Relaxed structures: Ag(111) on YAlO3(001) (orthorhombic perovskite structure)

The metal film is strained to fit the substrate, and the learned potential PET-MAD placed it. DFT then relaxed the substrate's upper half and the film's two nearest planes, with the rest of the film rigid.

The substrate's slab alone (16 Al, 48 O and 16 Y atoms), relaxed in r2SCAN+rVV10:
80
Lattice="0 7.3621 0 -10.6209 0 0 0 0 29.9765" pbc="T T F"
O -6.248 0.128 5.5
O -0.938 0.128 5.5
O -6.248 3.552 5.5
O -0.938 3.552 5.5
O -7.957 5.521 6.019
O -2.647 5.521 6.019
Y -10.509 1.84 6.329
Y -5.199 1.84 6.329
Y -5.517 5.521 6.279
Y -0.207 5.521 6.279
O -8.163 1.84 6.543
O -2.853 1.84 6.543
Al -7.8 3.731 6.464
Al -2.49 3.731 6.464
Al -7.8 7.311 6.464
Al -2.489 7.311 6.464
O -9.481 3.955 7.418
O -4.17 3.955 7.418
O -9.481 7.088 7.418
O -4.17 7.088 7.418
O -6.877 3.965 8.01
O -1.567 3.965 8.01
O -6.878 7.078 8.011
O -1.567 7.078 8.011
O -5.444 1.84 8.546
O -0.134 1.84 8.546
Y -8.252 5.521 8.914
Y -2.941 5.521 8.914
Y -7.722 1.84 9.026
Y -2.412 1.84 9.026
Al -10.606 3.682 8.976
Al -5.295 3.682 8.976
Al -10.606 7.361 8.976
Al -5.296 7.361 8.976
O -10.483 5.521 9.398
O -5.172 5.521 9.398
O -9.064 0.323 10.051
O -3.753 0.323 10.051
O -9.064 3.358 10.051
O -3.753 3.358 10.051
O -6.406 0.342 10.522
O -1.096 0.342 10.522
O -6.406 3.339 10.522
O -1.096 3.339 10.522
O -7.821 5.522 11.151
O -2.511 5.522 11.151
Y -10.375 1.84 11.54
Y -5.065 1.84 11.54
Al -7.949 0.001 11.582
Al -2.639 0.001 11.582
Al -7.949 3.68 11.582
Al -2.639 3.68 11.582
Y -5.594 5.522 11.642
Y -0.284 5.522 11.642
O -8.108 1.841 12.019
O -2.797 1.841 12.019
O -9.529 3.972 12.549
O -4.219 3.972 12.549
O -9.529 7.072 12.549
O -4.219 7.072 12.549
O -6.823 3.957 13.14
O -1.513 3.957 13.14
O -6.823 7.087 13.14
O -1.513 7.087 13.14
O -5.506 1.841 14.016
O -0.195 1.841 14.016
Al -10.453 3.734 14.095
Al -5.142 3.734 14.095
Al -10.453 7.309 14.096
Al -5.142 7.309 14.096
Y -7.851 1.841 14.232
Y -2.541 1.841 14.232
Y -8.168 5.522 14.279
Y -2.857 5.522 14.279
O -10.615 5.522 14.544
O -5.304 5.522 14.544
O -8.901 0.127 15.058
O -3.591 0.127 15.058
O -8.901 3.554 15.058
O -3.591 3.554 15.058

The strained film alone (44 Ag atoms), relaxed in r2SCAN+rVV10:
44
Lattice="0 7.3621 0 -10.6209 0 0 0 0 29.9765" pbc="T T F"
Ag -5.482 0.482 17.262
Ag -8.379 1.152 17.262
Ag -0.654 1.821 17.262
Ag -3.551 2.49 17.262
Ag -6.448 3.159 17.262
Ag -9.344 3.829 17.262
Ag -1.62 4.498 17.262
Ag -4.517 5.167 17.262
Ag -7.413 5.837 17.262
Ag -10.31 6.506 17.262
Ag -2.585 7.175 17.262
Ag -7.095 0.133 19.619
Ag -9.991 0.802 19.619
Ag -2.267 1.471 19.619
Ag -5.164 2.141 19.619
Ag -8.06 2.81 19.619
Ag -0.336 3.479 19.619
Ag -3.233 4.149 19.619
Ag -6.129 4.818 19.619
Ag -9.026 5.487 19.619
Ag -1.301 6.156 19.619
Ag -4.198 6.826 19.619
Ag -0.989 0.45 21.961
Ag -3.886 1.12 21.961
Ag -6.782 1.789 21.961
Ag -9.679 2.458 21.961
Ag -1.955 3.128 21.961
Ag -4.851 3.797 21.961
Ag -7.748 4.466 21.961
Ag -0.024 5.135 21.961
Ag -2.92 5.805 21.961
Ag -5.817 6.474 21.961
Ag -8.713 7.143 21.961
Ag -2.598 0.004 24.314
Ag -5.495 0.674 24.314
Ag -8.392 1.343 24.314
Ag -0.667 2.012 24.314
Ag -3.564 2.681 24.314
Ag -6.46 3.351 24.314
Ag -9.357 4.02 24.314
Ag -1.633 4.689 24.314
Ag -4.529 5.359 24.314
Ag -7.426 6.028 24.314
Ag -10.323 6.697 24.314
